Relaxed structures: P63/mmc PtSb(10-10) on Im-3m W(110)

5 cells of PtSb(10-10) on 16 of W(110), with [1-213] along [3-31]; the film is strained by +1.0% and −2.6% in the plane and +0.9% along its normal. The learned potential PET-MAD placed the film on the substrate, for up to three pairs of terminations. DFT then relaxed up to 6 Å on each side of the interface, with the rest of the substrate held and the rest of the film rigid, and the same atoms of each slab alone.

The interface (40 Pt, 40 Sb and 96 W atoms), relaxed in r2SCAN+rVV10:
176
Lattice="-4.5594 5.1584 0 -12.7663 -10.3168 0 0 0 40.32" pbc="T T F"
W -11.854 -9.024 7.048
W -15.501 -6.445 7.048
W -12.765 -6.445 7.048
W -10.03 -6.445 7.048
W -13.677 -3.866 7.048
W -10.942 -3.866 7.048
W -8.206 -3.866 7.048
W -5.47 -3.866 7.048
W -11.854 -1.287 7.048
W -9.118 -1.287 7.048
W -6.382 -1.287 7.048
W -3.647 -1.287 7.048
W -7.294 1.292 7.048
W -4.559 1.292 7.048
W -1.823 1.292 7.048
W -5.47 3.871 7.048
W -12.765 -10.315 9.199
W -13.677 -7.736 9.199
W -10.941 -7.736 9.199
W -14.589 -5.157 9.199
W -11.853 -5.157 9.199
W -9.118 -5.157 9.199
W -6.382 -5.157 9.199
W -12.765 -2.578 9.199
W -10.03 -2.578 9.199
W -7.294 -2.578 9.199
W -4.558 -2.578 9.199
W -8.206 0.001 9.199
W -5.47 0.001 9.199
W -2.734 0.001 9.199
W -6.382 2.58 9.199
W -3.646 2.58 9.199
W -11.854 -9.027 11.427
W -15.502 -6.448 11.427
W -12.766 -6.448 11.427
W -10.031 -6.448 11.427
W -13.678 -3.869 11.427
W -10.943 -3.869 11.427
W -8.207 -3.869 11.427
W -5.471 -3.869 11.427
W -11.854 -1.29 11.427
W -9.119 -1.29 11.427
W -6.383 -1.29 11.427
W -3.647 -1.29 11.427
W -7.295 1.29 11.427
W -4.559 1.29 11.427
W -1.824 1.29 11.427
W -5.471 3.869 11.427
W -13.682 -7.742 13.665
W -10.947 -7.734 13.661
W -14.596 -5.155 13.657
W -11.855 -5.157 13.656
W -9.117 -5.153 13.657
W -12.762 -2.577 13.655
W -10.019 -2.574 13.663
W -7.283 -2.576 13.666
W -4.55 -2.579 13.677
W -10.931 0.003 13.666
W -8.198 0.003 13.679
W -5.471 0.002 13.686
W -2.741 -0.002 13.67
W -0.007 0.001 13.664
W -6.387 2.579 13.678
W -3.652 2.578 13.661
W -11.856 -9.013 15.921
W -12.784 -6.454 15.888
W -15.517 -6.438 15.875
W -10.035 -6.45 15.88
W -13.684 -3.853 15.868
W -10.934 -3.858 15.888
W -8.204 -3.88 15.899
W -5.455 -3.87 15.91
W -11.845 -1.281 15.868
W -9.107 -1.299 15.913
W -6.366 -1.278 15.927
W -4.567 1.282 15.91
W -1.819 1.304 15.898
W -5.473 3.878 15.9
W -3.634 -1.283 15.952
W -7.289 1.292 15.971
W -11.877 -5.148 18.01
W -13.704 -7.7 18.132
W -10.912 -7.702 18.128
W -14.591 -5.167 18.068
W -9.144 -5.178 18.099
W -10.01 -2.574 18.111
W -7.298 -2.566 18.091
W -12.77 -2.539 18.058
W -10.903 0.017 18.064
W -0.038 -0.027 18.123
W -2.691 0.057 18.12
W -3.649 2.589 18.063
W -4.581 -2.626 18.164
W -8.212 -0.035 18.195
W -5.464 -0.002 18.171
W -6.356 2.636 18.175
Pt -13.56 -3.973 20.133
Pt -15.649 -6.313 20.161
Pt -7.919 -4.093 20.177
Pt -3.564 -1.269 20.212
Pt -7.022 1.201 20.298
Sb -12.315 -8.857 20.365
Sb -11.485 -1.462 20.353
Sb -11.151 -5.106 20.548
Sb -6.242 -1.62 20.498
Pt -9.668 0.667 20.466
Sb -4.328 1.408 20.498
Pt -1.014 -0.604 21.278
Pt -13.393 -6.668 21.63
Pt -10.527 -7.41 21.678
Pt -9.884 -3.106 21.698
Sb -8.471 -0.985 22.521
Sb -7.261 2.826 22.53
Sb -8.834 -5.464 22.633
Sb -2.046 1.645 22.614
Sb -14.148 -4.459 22.758
Sb -5.827 -3.806 23.552
Sb -5.184 0.282 23.685
Sb -4.388 4.334 23.665
Sb -11.921 -6.943 23.901
Sb -11.106 -2.795 23.94
Pt -4.168 -2.009 24.841
Pt -7.495 -5.556 24.922
Pt -6.811 -1.491 24.912
Pt -3.471 2.006 24.921
Pt -13.579 -8.796 25.014
Pt -15.526 -4.197 25.027
Pt -10.174 -5.147 25.064
Pt -12.81 -4.53 25.054
Pt -9.452 -0.952 25.096
Pt -6.078 2.611 25.071
Sb -9.23 -7.451 26.195
Sb -14.519 -6.419 26.195
Sb -8.501 -3.324 26.195
Sb -2.483 -0.229 26.195
Sb -7.772 0.802 26.195
Sb -12.24 -8.998 27.406
Sb -11.51 -4.872 27.406
Sb -5.492 -1.777 27.406
Sb -10.781 -0.745 27.406
Sb -4.762 2.35 27.406
Pt -10.556 -7.19 28.603
Pt -13.196 -6.68 28.6
Pt -15.845 -6.159 28.603
Pt -7.177 -3.585 28.6
Pt -9.827 -3.064 28.603
Pt -12.466 -2.553 28.6
Pt -1.159 -0.49 28.6
Pt -3.808 0.031 28.603
Pt -6.448 0.542 28.6
Pt -9.097 1.063 28.603
Sb -8.867 -5.389 29.783
Sb -14.156 -4.357 29.783
Sb -2.849 -2.294 29.783
Sb -8.137 -1.262 29.783
Sb -2.119 1.833 29.783
Sb -11.874 -6.939 31.062
Sb -5.855 -3.844 31.062
Sb -11.144 -2.812 31.062
Sb -5.126 0.283 31.062
Sb -4.396 4.41 31.062
Pt -13.569 -8.755 32.127
Pt -7.55 -5.66 32.127
Pt -10.184 -5.125 32.132
Pt -12.839 -4.628 32.127
Pt -15.473 -4.093 32.132
Pt -4.166 -2.03 32.132
Pt -6.821 -1.533 32.127
Pt -9.454 -0.998 32.132
Pt -3.436 2.097 32.132
Pt -6.091 2.593 32.127
Sb -9.229 -7.455 33.342
Sb -14.518 -6.423 33.342
Sb -8.499 -3.328 33.342
Sb -2.481 -0.233 33.342
Sb -7.77 0.799 33.342

The strained slab of P63/mmc PtSb(10-10) alone (40 Pt and 40 Sb atoms), relaxed in r2SCAN+rVV10:
80
Lattice="-4.5594 5.1584 0 -12.7663 -10.3168 0 0 0 26.88" pbc="T T F"
Sb -12.208 -8.977 6.914
Sb -11.479 -4.851 6.914
Sb -5.461 -1.756 6.914
Sb -10.75 -0.724 6.914
Sb -4.731 2.372 6.914
Pt -10.526 -7.16 8.139
Pt -13.163 -6.667 8.137
Pt -15.815 -6.128 8.139
Pt -7.144 -3.572 8.137
Pt -9.797 -3.034 8.139
Pt -12.433 -2.54 8.137
Pt -1.126 -0.476 8.137
Pt -3.778 0.061 8.138
Pt -6.415 0.556 8.137
Pt -9.067 1.092 8.139
Sb -8.835 -5.366 9.169
Sb -14.124 -4.334 9.169
Sb -2.817 -2.271 9.169
Sb -8.105 -1.239 9.169
Sb -2.088 1.856 9.169
Sb -11.845 -6.912 10.473
Sb -5.826 -3.817 10.473
Sb -11.115 -2.785 10.473
Sb -5.097 0.31 10.472
Sb -4.367 4.437 10.473
Pt -13.531 -8.708 11.652
Pt -7.513 -5.613 11.652
Pt -10.16 -5.115 11.658
Pt -12.802 -4.582 11.652
Pt -15.449 -4.083 11.657
Pt -4.142 -2.02 11.657
Pt -6.783 -1.487 11.652
Pt -9.431 -0.989 11.657
Pt -3.412 2.107 11.657
Pt -6.054 2.64 11.652
Sb -9.201 -7.427 12.835
Sb -14.49 -6.396 12.835
Sb -8.472 -3.301 12.835
Sb -2.453 -0.206 12.835
Sb -7.742 0.826 12.835
Sb -12.21 -8.975 14.047
Sb -11.481 -4.848 14.047
Sb -5.462 -1.753 14.047
Sb -10.751 -0.721 14.047
Sb -4.733 2.374 14.047
Pt -10.527 -7.167 15.243
Pt -13.166 -6.656 15.24
Pt -15.816 -6.135 15.243
Pt -7.148 -3.561 15.24
Pt -9.797 -3.04 15.243
Pt -12.437 -2.53 15.24
Pt -1.129 -0.466 15.24
Pt -3.779 0.055 15.243
Pt -6.418 0.565 15.24
Pt -9.068 1.087 15.243
Sb -8.838 -5.365 16.423
Sb -14.126 -4.333 16.423
Sb -2.819 -2.27 16.423
Sb -8.108 -1.238 16.423
Sb -2.09 1.857 16.423
Sb -11.844 -6.915 17.702
Sb -5.826 -3.82 17.702
Sb -11.115 -2.788 17.702
Sb -5.096 0.307 17.702
Sb -4.367 4.433 17.702
Pt -13.539 -8.731 18.767
Pt -7.521 -5.636 18.767
Pt -10.154 -5.101 18.772
Pt -12.809 -4.605 18.767
Pt -15.443 -4.07 18.772
Pt -4.136 -2.006 18.772
Pt -6.791 -1.51 18.767
Pt -9.425 -0.975 18.772
Pt -3.407 2.12 18.772
Pt -6.061 2.617 18.767
Sb -9.199 -7.431 19.982
Sb -14.488 -6.399 19.982
Sb -8.47 -3.304 19.982
Sb -2.451 -0.209 19.982
Sb -7.74 0.822 19.982
